Relaxed structures from a DFT study of HCO adsorbed on Ni-terminated δ-Ni2Si(100) (axes b < a < c)

They can include metastable forms and reference structures, such as a clean host or a free molecule. Learned potentials proposed many of the starting structures, and made any amorphous part.

A slab (CHNi48OSi24), relaxed in rev-vdW-DF2 with the first 32 atoms held:
75
Lattice="10.2355 0 0 -0.551 10.2207 0 0 0 22.5" pbc="T T F"
Ni 0.311 1.679 6
Ni 7.85 4.234 6
Ni 5.154 6.789 6
Ni 2.457 9.344 6
Ni 4.737 0.949 6.646
Ni 2.041 3.504 6.646
Ni 9.58 6.059 6.646
Ni 6.883 8.614 6.646
Si 9.008 0.055 6.872
Si 6.311 2.61 6.872
Si 3.615 5.165 6.872
Si 0.918 7.72 6.872
Si 2.542 1.332 7.232
Si -0.155 3.887 7.232
Si 7.384 6.443 7.232
Si 4.687 8.998 7.232
Ni 8.507 2.226 7.459
Ni 5.81 4.782 7.459
Ni 3.114 7.337 7.459
Ni 0.417 9.892 7.459
Ni 6.777 0.401 8.104
Ni 4.081 2.956 8.104
Ni 1.384 5.511 8.104
Ni 8.923 8.067 8.104
Ni 0.762 2.154 8.508
Ni 8.3 4.709 8.508
Ni 5.604 7.264 8.508
Ni 2.907 9.819 8.508
Ni 9.268 0.329 9.154
Ni 6.571 2.884 9.154
Ni 3.874 5.439 9.154
Ni 1.178 7.994 9.154
Si 2.3 3.778 9.349
Si 9.846 6.327 9.349
Si 7.134 8.881 9.257
Si 4.99 1.226 9.354
Si 8.733 2.467 9.785
Si 6.033 5.019 9.794
Si 3.337 7.572 9.793
Si 0.648 10.126 9.783
Ni 2.774 1.578 9.934
Ni 0.08 4.135 9.933
Ni 7.621 6.685 9.893
Ni 4.917 9.244 9.911
Ni 7.163 0.857 10.541
Ni 4.492 3.397 10.536
Ni 1.801 5.952 10.543
Ni 9.358 8.471 10.576
Ni 0.349 1.722 11.046
Ni 7.897 4.274 11.034
Ni 2.512 9.4 11.032
Ni 5.186 6.828 11.08
Ni 6.878 8.596 11.45
Ni 4.752 0.912 11.595
Ni 2.024 3.484 11.579
Ni 9.544 6.056 11.591
Si 8.993 0.034 11.993
Ni 8.471 2.216 12.239
Ni 5.789 4.73 12.218
Si 7.359 6.413 12.199
Ni 3.063 7.324 12.224
Si 4.687 8.967 12.239
Ni 0.422 9.861 12.214
Si 2.546 1.319 12.261
Si 6.241 2.509 12.304
Si -0.171 3.879 12.262
Si 3.552 5.105 12.275
Si 0.814 7.638 12.32
Ni 4.046 2.921 12.904
Ni 1.348 5.47 12.906
Ni 6.853 0.259 12.955
Ni 8.808 8.079 12.972
C 6.984 9.639 14.463
O 7.888 8.782 14.566
H 6.506 9.933 15.432

A slab (CHNi48OSi24), relaxed in rev-vdW-DF2 with the first 32 atoms held:
75
Lattice="10.2355 0 0 -0.551 10.2207 0 0 0 22.5" pbc="T T F"
Ni 0.311 1.679 6
Ni 7.85 4.234 6
Ni 5.154 6.789 6
Ni 2.457 9.344 6
Ni 4.737 0.949 6.646
Ni 2.041 3.504 6.646
Ni 9.58 6.059 6.646
Ni 6.883 8.614 6.646
Si 9.008 0.055 6.872
Si 6.311 2.61 6.872
Si 3.615 5.165 6.872
Si 0.918 7.72 6.872
Si 2.542 1.332 7.232
Si -0.155 3.887 7.232
Si 7.384 6.443 7.232
Si 4.687 8.998 7.232
Ni 8.507 2.226 7.459
Ni 5.81 4.782 7.459
Ni 3.114 7.337 7.459
Ni 0.417 9.892 7.459
Ni 6.777 0.401 8.104
Ni 4.081 2.956 8.104
Ni 1.384 5.511 8.104
Ni 8.923 8.067 8.104
Ni 0.762 2.154 8.508
Ni 8.3 4.709 8.508
Ni 5.604 7.264 8.508
Ni 2.907 9.819 8.508
Ni 9.268 0.329 9.154
Ni 6.571 2.884 9.154
Ni 3.874 5.439 9.154
Ni 1.178 7.994 9.154
Si 9.842 6.326 9.323
Si 7.135 8.89 9.323
Si 4.989 1.228 9.354
Si 2.306 3.77 9.355
Si 0.656 10.144 9.737
Si 8.74 2.473 9.788
Si 6.041 5.025 9.788
Si 3.348 7.582 9.788
Ni 0.084 4.128 9.933
Ni 7.631 6.703 9.915
Ni 4.915 9.249 9.932
Ni 2.772 1.575 9.955
Ni 7.17 0.868 10.524
Ni 4.501 3.4 10.539
Ni 1.829 5.929 10.524
Ni 9.386 8.555 10.601
Ni 7.893 4.298 11.041
Ni 5.216 6.835 11.041
Ni 0.345 1.629 11.072
Ni 2.406 9.376 11.072
Ni 4.7 0.901 11.587
Ni 1.995 3.464 11.587
Ni 9.552 6.057 11.551
Ni 6.882 8.587 11.551
Si 8.946 0.022 12.081
Si 0.889 7.656 12.081
Ni 8.463 2.228 12.206
Ni 5.784 4.754 12.216
Ni 3.117 7.293 12.206
Si 2.513 1.301 12.285
Si 6.221 2.53 12.28
Si -0.183 3.883 12.264
Si 3.539 5.07 12.28
Si 7.378 6.436 12.264
Si 4.684 8.97 12.264
Ni 0.371 9.843 12.55
Ni 6.764 0.354 12.869
Ni 4.034 2.907 12.901
Ni 1.338 5.496 12.869
Ni 8.883 8.024 12.976
C 0.068 9.521 14.365
O 9.496 8.674 14.787
H 0.631 10.107 15.13
